Relaxed structures from a DFT study of self-trapped holes (a peroxide at charge +2) in amorphous In-Ga-Zn oxide (In:Ga:Zn = 3:1:2)

They can include metastable forms and reference structures, such as a clean host or a free molecule. Learned potentials proposed many of the starting structures, and made any amorphous part.

A periodic cell (Ga12In36O96Zn24, charge +2), relaxed in r2SCAN:
168
Lattice="12.8635 0 0 0 12.8635 0 0 0 12.8635" pbc="T T T"
In 9.898 7.79 0.018
Ga 12.01 9.957 0.137
Zn 3.122 5.833 0.229
O 10.128 9.801 0.207
In 3.713 12.268 0.174
O 6.474 1.405 0.325
O 12.038 7.993 0.323
Zn 4.182 8.815 0.262
O 6.125 8.821 0.287
In 12.794 4.574 0.436
O 10.932 3.348 0.527
O 1.409 3.204 0.708
O 1.259 6.326 0.746
O 4.432 4.161 0.761
O 2.985 10.335 0.76
O 3.506 1.297 0.983
Zn 8.333 1.318 1.192
In 6.34 6.809 1.191
O 4.222 7.092 1.222
In 6.927 10.63 1.186
O 7.973 3.457 1.288
In 9.629 4.801 1.411
O 8.521 6.817 1.445
O 8.502 12.036 1.365
O 0.124 0.608 1.616
O 5.278 11.873 1.585
Zn 11.574 1.987 1.739
O 0.026 10.486 1.703
Zn 1.819 1.769 1.937
O 11.587 5.473 2.032
In 5.458 1.007 2.141
Ga 1.786 10.191 2.149
In 12.655 7.327 2.211
O 9.928 1.113 2.538
Ga 4.448 4.29 2.577
O 7.717 9.417 2.673
O 6.079 5.307 2.804
O 10.655 8.171 2.817
Ga 8.832 7.968 2.926
O 1.753 8.505 2.912
Ga 9.231 12.252 2.997
O 3.015 5.193 3.209
In 3.44 7.236 3.165
O 7.231 1.406 3.334
O 4.898 2.676 3.295
In 7.356 3.524 3.342
In 12.637 12.149 3.298
O 12.044 2.895 3.441
O 1.813 11.555 3.427
O 9.46 4.076 3.497
O 10.74 11.476 3.683
O 2.092 2.072 3.778
O 5.166 7.804 4.047
Zn 10.918 9.555 4.1
In 11.416 4.993 4.199
O 0.127 6.648 4.151
O 8.006 11.82 4.323
In 10.261 2.167 4.379
O 8.075 7.251 4.399
Zn 7.411 9.933 4.524
Zn 1.689 5.373 4.573
Zn 3.746 1.929 4.692
Ga 0.564 2.337 4.684
O 12.531 0.666 4.936
In 6.379 6.176 4.901
O 4.051 12.803 5.044
Zn 7.424 0.609 5.141
In 1.123 8.379 5.119
Ga 2.657 11.591 5.061
O 6.69 4.091 5.202
O 12.535 9.8 5.157
O 0.406 4.203 5.283
O 2.675 6.963 5.343
O 9.337 9.63 5.297
O 2.816 9.794 5.592
O 9.338 0.89 5.716
O 10.453 6.192 5.681
Zn 9.554 11.625 5.734
O 10.703 3.465 6.015
In 4.471 8.469 5.959
O 6.219 9.619 5.981
In 9.003 7.81 6.24
O 4.314 2.443 6.517
O 5.221 6.61 6.631
O 1.188 2.114 6.682
O 1.829 12.008 6.703
O 7.925 6.033 6.778
Zn 11.807 6.747 6.84
In 0.03 0.171 7.04
O 6.586 0.877 6.952
In 6.328 3.132 6.95
Zn 11.837 9.86 6.967
In 4.522 0.197 7.057
O 0.648 7.463 7.147
O 11.171 11.692 7.122
In 12.537 3.59 7.168
In 9.539 4.819 7.241
Zn 2.495 6.545 7.327
Zn 9.804 1.741 7.447
O 8.405 11.465 7.439
O 10.698 8.345 7.525
O 8.398 3.104 7.782
O 11.72 1.752 7.902
In 2.759 2.805 7.891
O 3.333 8.346 7.918
In 6.78 10.133 7.867
In 2.431 10.318 7.866
O 4.502 11.129 7.872
O 2.162 4.798 8.112
O 11.626 5.18 8.095
In 6.533 6.451 8.233
O 7.839 8.365 8.246
Ga 7.517 0.169 8.525
O 0.367 9.846 8.503
Ga 9.928 11.686 8.522
O 6.056 4.251 8.725
O 3.552 0.996 8.783
Ga 0.238 8.038 8.907
O 9.33 0.508 8.984
O 9.216 5.973 9.334
O 6.61 11.612 9.317
O 0.272 12.657 9.328
In 9.704 8.345 9.418
Zn 7.555 3.106 9.558
O 1.468 2.797 9.762
O 1.605 7.165 9.81
O 10.341 10.495 9.847
Ga 4.797 11.188 9.83
O 6.795 1.317 9.851
In 12.377 1.747 9.884
O 5.311 6.588 9.89
O 2.851 10.93 9.925
Zn 1.623 5.066 10.015
O 11.671 7.555 10.027
In 3.781 7.978 9.955
Zn 2.13 12.833 10.041
O 10.927 3.319 10.085
Zn 12.363 10.908 10.102
Zn 4.87 1.39 10.165
In 11.152 5.412 10.207
O 5.337 9.438 10.178
Zn 4.802 4.789 10.322
O 1.996 1.887 10.824
In 8.152 5.833 11.144
O 4.903 3.007 11.182
O 8.492 8.045 11.203
O 4.789 12.503 11.227
O 8.151 3.643 11.282
O 3.057 4.987 11.33
O 0.083 5.316 11.306
Zn 6.917 9.275 11.306
O 0.281 9.601 11.47
Zn 6.917 0.172 11.609
Zn 2.07 10.276 11.639
In 9.993 2.483 11.693
In 0.74 7.431 11.792
O 2.864 8.372 11.781
O 12.039 1.469 11.861
O 7.473 11.094 11.964
O 8.952 0.781 12.137
O 1.742 12.334 12.079
O 10.016 5.782 12.216
O 11.691 11.678 12.18
In 9.529 11.621 12.26
In 3.105 2.998 12.37
O 6.511 5.612 12.351
Ga 0.083 0.099 12.651
In 6.412 3.485 12.674

A periodic cell (Ga12In36O96Zn24, charge +2), relaxed in HSE06:
168
Lattice="12.8635 0 0 0 12.8635 0 0 0 12.8635" pbc="T T T"
In 9.89 7.795 0.015
Ga 12.005 9.959 0.144
Zn 3.112 5.844 0.241
O 10.125 9.795 0.212
In 3.709 12.274 0.17
O 6.485 1.433 0.323
O 12.028 7.994 0.323
Zn 4.18 8.818 0.268
O 6.13 8.827 0.301
In 12.797 4.579 0.418
O 10.939 3.351 0.524
O 1.421 3.232 0.696
O 1.24 6.338 0.732
O 4.453 4.158 0.761
O 2.996 10.349 0.775
O 3.506 1.3 0.966
Zn 8.33 1.342 1.214
In 6.34 6.806 1.17
O 4.231 7.094 1.231
In 6.913 10.637 1.2
O 7.968 3.492 1.291
In 9.635 4.806 1.401
O 8.514 6.83 1.441
O 8.49 12.035 1.396
O 0.126 0.618 1.614
O 5.287 11.906 1.57
Zn 11.569 1.992 1.748
O 0.039 10.486 1.698
Zn 1.824 1.794 1.927
O 11.59 5.459 2.025
In 5.459 1.037 2.115
In 12.641 7.317 2.199
Ga 1.791 10.182 2.157
O 9.922 1.117 2.544
Ga 4.453 4.296 2.572
O 7.701 9.422 2.677
O 6.075 5.32 2.803
O 10.643 8.163 2.817
Ga 8.819 7.977 2.922
O 1.766 8.498 2.915
Ga 9.246 12.257 3.01
O 3.023 5.203 3.197
In 3.443 7.237 3.17
O 7.221 1.443 3.33
O 4.878 2.674 3.282
In 7.351 3.554 3.339
In 12.651 12.16 3.284
O 1.802 11.534 3.445
O 12.018 2.886 3.463
O 9.456 4.085 3.487
O 10.763 11.477 3.664
O 2.083 2.111 3.772
O 0.129 6.636 4.122
O 5.147 7.808 4.065
Zn 10.922 9.553 4.095
In 11.421 4.995 4.184
O 8.018 11.828 4.324
In 10.22 2.195 4.365
O 8.07 7.249 4.396
Zn 7.408 9.941 4.532
Zn 1.68 5.36 4.555
Zn 3.735 1.924 4.691
Ga 0.555 2.33 4.683
O 12.58 0.644 4.935
In 6.371 6.194 4.895
Zn 7.429 0.616 5.133
In 1.128 8.35 5.123
Ga 2.635 11.577 5.083
O 4.011 12.804 5.078
O 6.683 4.112 5.198
O 12.528 9.734 5.17
O 0.384 4.198 5.283
O 2.668 6.943 5.343
O 9.33 9.614 5.287
O 2.809 9.781 5.602
O 9.342 0.893 5.69
O 10.462 6.16 5.671
Zn 9.557 11.615 5.732
O 10.661 3.439 6.026
In 4.47 8.486 5.964
O 6.198 9.648 5.989
In 9.024 7.79 6.219
O 4.311 2.453 6.516
O 5.243 6.643 6.622
O 1.17 2.13 6.698
O 1.788 11.973 6.711
O 7.942 6.045 6.795
In 6.316 3.148 6.94
Zn 11.801 6.718 6.858
In 0.021 0.159 7.038
O 6.579 0.886 6.951
Zn 11.841 9.84 6.977
In 4.527 0.207 7.065
In 12.48 3.547 7.14
O 11.172 11.679 7.111
In 9.525 4.81 7.24
O 0.654 7.423 7.151
Zn 2.527 6.537 7.328
Zn 9.786 1.733 7.432
O 8.405 11.463 7.427
O 10.688 8.314 7.508
O 8.383 3.104 7.773
O 11.71 1.723 7.906
In 2.751 2.807 7.888
O 3.338 8.358 7.933
In 6.809 10.129 7.854
In 2.434 10.319 7.878
O 4.479 11.152 7.881
O 11.618 5.137 8.088
O 2.288 4.805 8.169
In 6.531 6.462 8.225
O 7.838 8.364 8.25
Ga 7.507 0.164 8.521
O 0.382 9.818 8.495
Ga 9.925 11.677 8.506
O 6.066 4.261 8.707
O 3.559 1.016 8.771
Ga 0.259 8.017 8.899
O 9.316 0.491 8.965
O 9.233 5.962 9.348
O 6.607 11.595 9.294
O 0.268 12.653 9.335
In 9.712 8.33 9.403
Zn 7.54 3.1 9.555
O 1.464 2.761 9.777
O 1.61 7.171 9.832
O 10.37 10.456 9.78
Ga 4.794 11.186 9.826
O 6.794 1.302 9.856
In 12.378 1.737 9.88
O 5.294 6.595 9.86
O 2.845 10.932 9.928
Zn 1.641 5.074 10.029
O 11.677 7.535 9.996
In 3.787 7.993 9.963
O 10.944 3.312 10.101
Zn 12.361 10.88 10.078
Zn 2.125 12.833 10.052
Zn 4.866 1.393 10.173
In 11.161 5.402 10.193
O 5.326 9.449 10.217
Zn 4.79 4.796 10.298
O 2.037 1.907 10.812
In 8.181 5.827 11.149
O 4.917 3.02 11.18
O 8.51 8.042 11.194
O 4.779 12.5 11.225
O 8.163 3.642 11.275
O 0.075 5.323 11.302
Zn 6.929 9.286 11.321
O 3.064 4.985 11.35
O 0.269 9.604 11.48
Zn 6.927 0.181 11.619
Zn 2.064 10.274 11.643
In 10.006 2.485 11.697
O 12.048 1.458 11.849
In 0.728 7.439 11.79
O 2.864 8.377 11.782
O 7.489 11.108 11.989
O 1.736 12.326 12.091
O 8.974 0.798 12.173
O 10.02 5.79 12.231
O 11.666 11.683 12.219
O 6.537 5.621 12.339
In 9.524 11.643 12.35
In 3.122 3.013 12.369
Ga 0.078 0.092 12.651
In 6.424 3.502 12.661

A periodic cell (Ga12In36O96Zn24, charge +1, net moment 1 μB), relaxed in r2SCAN:
168
Lattice="12.8635 0 0 0 12.8635 0 0 0 12.8635" pbc="T T T"
In 9.887 7.789 0.024
Zn 3.119 5.838 0.207
O 10.109 9.803 0.233
Ga 11.995 9.958 0.156
In 3.693 12.281 0.176
O 6.445 1.431 0.294
O 12.023 7.998 0.336
Zn 4.164 8.809 0.272
O 6.106 8.839 0.315
In 12.774 4.589 0.432
O 10.91 3.34 0.516
O 1.376 3.202 0.699
O 4.412 4.145 0.758
O 1.253 6.342 0.759
O 2.956 10.341 0.76
O 3.494 1.301 0.996
Zn 8.323 1.352 1.181
O 4.208 7.089 1.242
In 6.92 10.652 1.19
O 7.939 3.454 1.28
In 6.341 6.843 1.251
In 9.61 4.789 1.405
O 8.488 12.066 1.368
O 8.532 6.83 1.478
O 0.105 0.63 1.612
O 5.265 11.885 1.582
O 0.021 10.482 1.717
Zn 11.578 2.032 1.759
Zn 1.804 1.794 1.938
O 11.569 5.472 2.031
In 5.451 1.029 2.118
In 12.666 7.315 2.222
Ga 1.774 10.173 2.175
O 9.944 1.117 2.55
Ga 4.447 4.281 2.571
O 7.738 9.432 2.656
O 6.068 5.31 2.829
O 10.684 8.175 2.846
Ga 8.863 7.988 2.936
O 1.756 8.495 2.949
Ga 9.243 12.259 2.991
O 3.011 5.163 3.229
In 3.427 7.207 3.187
O 7.223 1.401 3.327
O 4.891 2.672 3.302
In 7.368 3.516 3.344
In 12.631 12.175 3.281
O 1.798 11.556 3.434
O 12.086 2.929 3.465
O 9.466 4.043 3.492
O 10.749 11.465 3.665
O 2.073 2.059 3.777
O 0.162 6.596 4.148
O 5.17 7.795 4.054
Zn 10.964 9.559 4.123
In 11.435 4.963 4.208
O 8.02 11.831 4.316
In 10.321 2.114 4.409
O 8.04 7.315 4.4
Zn 7.449 9.945 4.508
Zn 1.699 5.327 4.618
Zn 3.727 1.904 4.683
Ga 0.58 2.329 4.752
O 12.453 0.677 4.924
In 6.389 6.173 4.913
Zn 7.426 0.61 5.139
Ga 2.624 11.573 5.075
O 4.02 12.78 5.06
O 6.692 4.092 5.206
In 1.138 8.287 5.214
O 12.568 9.745 5.19
O 9.353 9.643 5.286
O 0.434 4.194 5.409
O 2.736 6.902 5.365
O 10.425 6.201 5.619
O 2.816 9.773 5.587
O 9.333 0.873 5.742
Zn 9.558 11.627 5.748
In 4.522 8.568 5.925
O 10.722 3.454 5.994
O 6.246 9.695 5.969
In 9.006 7.828 6.231
O 4.298 2.428 6.499
O 1.219 2.015 6.608
O 7.906 6.053 6.739
O 5.227 6.661 6.676
O 1.79 11.951 6.713
Zn 11.767 6.731 6.819
O 6.565 0.859 6.948
In 6.314 3.105 6.941
Zn 11.853 9.831 6.99
In 0.015 0.157 7.06
In 4.477 0.224 7.069
O 0.62 7.382 7.132
O 11.167 11.659 7.138
In 9.505 4.796 7.153
Zn 3.247 6.366 7.235
In 12.493 3.545 7.281
Zn 9.811 1.711 7.492
O 10.662 8.346 7.523
O 8.405 11.456 7.45
O 8.406 3.079 7.756
O 11.702 1.687 7.943
In 2.702 2.853 7.864
O 3.418 8.366 7.924
In 6.782 10.141 7.882
In 2.434 10.288 7.885
O 4.485 11.156 7.891
O 11.466 5.201 8.059
O 7.827 8.372 8.24
In 6.612 6.448 8.291
O 3.134 4.852 8.4
Ga 7.497 0.166 8.526
O 0.389 9.793 8.514
Ga 9.926 11.683 8.54
O 6.133 4.263 8.677
O 3.494 1.049 8.788
Ga 0.277 7.961 8.863
O 9.293 0.486 9.016
O 0.942 3.413 9.03
O 9.114 6.015 9.349
O 6.604 11.607 9.335
O 0.282 12.653 9.338
In 9.704 8.337 9.428
Zn 7.566 3.119 9.545
O 6.767 1.328 9.835
O 1.61 7.113 9.825
Ga 4.792 11.178 9.848
In 12.586 1.881 9.909
O 5.33 6.546 9.909
O 10.349 10.489 9.861
O 2.846 10.921 9.948
Zn 4.558 4.723 9.978
Zn 1.59 5.061 9.957
O 11.679 7.541 10
In 3.796 7.933 9.967
Zn 2.138 12.813 10.015
O 10.925 3.32 10.068
Zn 12.38 10.902 10.085
Zn 4.843 1.396 10.166
In 11.102 5.406 10.183
O 5.33 9.432 10.205
O 1.942 1.752 10.92
O 4.845 3.046 11.115
In 8.104 5.847 11.17
O 8.485 8.076 11.217
O 4.772 12.506 11.228
O 8.132 3.646 11.278
O 2.963 4.961 11.349
O 0.011 5.345 11.332
Zn 6.91 9.283 11.328
O 0.268 9.614 11.488
Zn 6.912 0.194 11.601
In 10.005 2.457 11.649
Zn 2.065 10.254 11.651
O 12.02 1.468 11.822
In 0.702 7.414 11.783
O 2.86 8.363 11.779
O 7.46 11.108 11.971
O 8.935 0.786 12.137
O 1.712 12.357 12.093
O 9.981 5.789 12.219
O 11.664 11.682 12.223
In 3.071 2.998 12.343
In 9.517 11.624 12.267
O 6.539 5.641 12.446
In 6.36 3.519 12.623
Ga 0.041 0.118 12.651

A periodic cell (Ga12In36O96Zn24, charge +1, net moment 1 μB), relaxed in HSE06:
168
Lattice="12.8635 0 0 0 12.8635 0 0 0 12.8635" pbc="T T T"
In 9.876 7.799 0.043
Zn 3.099 5.879 0.195
O 10.108 9.804 0.246
Ga 11.99 9.962 0.161
In 3.681 12.285 0.171
O 6.458 1.459 0.293
O 12.01 8.001 0.337
Zn 4.163 8.813 0.281
O 6.111 8.844 0.331
In 12.778 4.589 0.416
O 10.921 3.336 0.516
O 1.39 3.223 0.687
O 1.225 6.352 0.735
O 4.449 4.15 0.76
O 2.973 10.347 0.78
O 3.496 1.306 0.979
Zn 8.321 1.377 1.206
In 6.337 6.831 1.226
In 6.9 10.658 1.207
O 7.94 3.488 1.284
O 4.215 7.09 1.253
In 9.623 4.792 1.403
O 8.468 12.066 1.402
O 8.512 6.842 1.482
O 0.107 0.63 1.604
O 5.268 11.918 1.566
O 0.035 10.476 1.713
Zn 11.578 2.026 1.766
Zn 1.806 1.808 1.927
O 11.578 5.454 2.028
In 5.451 1.057 2.092
In 12.651 7.302 2.21
Ga 1.78 10.161 2.182
O 9.94 1.117 2.557
Ga 4.455 4.288 2.569
O 7.717 9.444 2.67
O 6.069 5.322 2.833
O 10.66 8.164 2.837
Ga 8.837 7.997 2.941
O 1.769 8.483 2.949
Ga 9.253 12.261 3.006
O 3.022 5.175 3.218
In 3.431 7.209 3.195
O 7.213 1.436 3.322
O 4.872 2.669 3.29
In 7.369 3.543 3.342
In 12.643 12.176 3.265
O 12.07 2.919 3.476
O 9.464 4.045 3.486
O 1.789 11.532 3.451
O 10.767 11.461 3.641
O 2.066 2.083 3.768
O 0.162 6.587 4.121
O 5.151 7.794 4.081
Zn 10.962 9.553 4.111
In 11.449 4.958 4.2
O 8.032 11.84 4.327
In 10.296 2.138 4.394
O 8.027 7.317 4.409
Zn 7.443 9.957 4.526
Zn 1.694 5.32 4.598
Zn 3.717 1.895 4.68
Ga 0.574 2.317 4.747
O 12.487 0.653 4.913
In 6.38 6.185 4.913
Zn 7.434 0.622 5.133
Ga 2.607 11.558 5.095
O 3.985 12.78 5.096
O 6.691 4.109 5.205
In 1.138 8.26 5.216
O 12.556 9.684 5.196
O 9.347 9.63 5.28
O 0.427 4.185 5.401
O 2.727 6.884 5.371
O 10.429 6.182 5.6
O 2.812 9.759 5.599
O 9.34 0.884 5.719
Zn 9.564 11.621 5.747
In 4.517 8.574 5.939
O 10.72 3.442 5.984
O 6.225 9.709 5.988
In 9.019 7.812 6.219
O 4.299 2.433 6.502
O 1.214 2.014 6.602
O 5.239 6.674 6.675
O 1.748 11.916 6.714
O 7.925 6.059 6.759
Zn 11.745 6.715 6.838
In 6.306 3.12 6.935
In 0.009 0.155 7.046
O 6.561 0.872 6.951
Zn 11.854 9.816 6.994
In 4.48 0.239 7.082
In 9.501 4.777 7.111
O 0.608 7.359 7.126
O 11.17 11.653 7.126
Zn 3.261 6.365 7.243
In 12.489 3.535 7.265
O 8.406 11.456 7.44
Zn 9.806 1.705 7.479
O 10.648 8.325 7.514
O 8.402 3.082 7.741
O 11.703 1.683 7.926
In 2.69 2.849 7.852
O 3.419 8.373 7.937
In 6.815 10.135 7.877
In 2.436 10.29 7.892
O 4.456 11.187 7.903
O 11.436 5.167 8.045
O 7.826 8.367 8.249
In 6.612 6.454 8.286
O 3.131 4.83 8.393
Ga 7.49 0.163 8.524
O 0.404 9.771 8.504
Ga 9.926 11.674 8.526
O 6.146 4.27 8.663
O 3.489 1.072 8.79
Ga 0.298 7.944 8.852
O 9.287 0.472 8.995
O 0.926 3.404 9.011
O 6.599 11.595 9.311
O 0.281 12.661 9.337
O 9.136 6.03 9.387
In 9.712 8.317 9.424
Zn 7.566 3.117 9.54
O 6.771 1.317 9.842
O 1.612 7.109 9.837
O 10.381 10.451 9.794
Ga 4.789 11.174 9.844
In 12.571 1.879 9.882
O 5.306 6.555 9.871
Zn 4.556 4.728 9.967
Zn 1.592 5.048 9.964
O 11.692 7.521 9.973
In 3.801 7.954 9.976
O 2.841 10.903 9.951
Zn 2.13 12.793 10.026
O 10.926 3.313 10.081
Zn 12.381 10.873 10.056
Zn 4.842 1.398 10.181
In 11.105 5.395 10.162
O 5.328 9.441 10.234
O 1.999 1.766 10.934
O 4.86 3.059 11.117
In 8.142 5.847 11.191
O 8.505 8.083 11.225
O 4.761 12.501 11.225
O 8.148 3.648 11.274
O 12.856 5.344 11.326
Zn 6.923 9.295 11.347
O 2.964 4.958 11.36
O 0.252 9.612 11.492
Zn 6.923 0.204 11.614
In 10.026 2.458 11.661
Zn 2.055 10.244 11.662
O 12.057 1.468 11.8
In 0.667 7.415 11.766
O 2.862 8.353 11.784
O 7.473 11.126 11.998
O 1.709 12.333 12.105
O 8.963 0.803 12.178
O 9.986 5.799 12.256
O 11.639 11.691 12.26
In 3.106 3.03 12.366
O 6.554 5.65 12.423
In 9.51 11.647 12.364
Ga 0.046 0.106 12.643
In 6.38 3.534 12.611
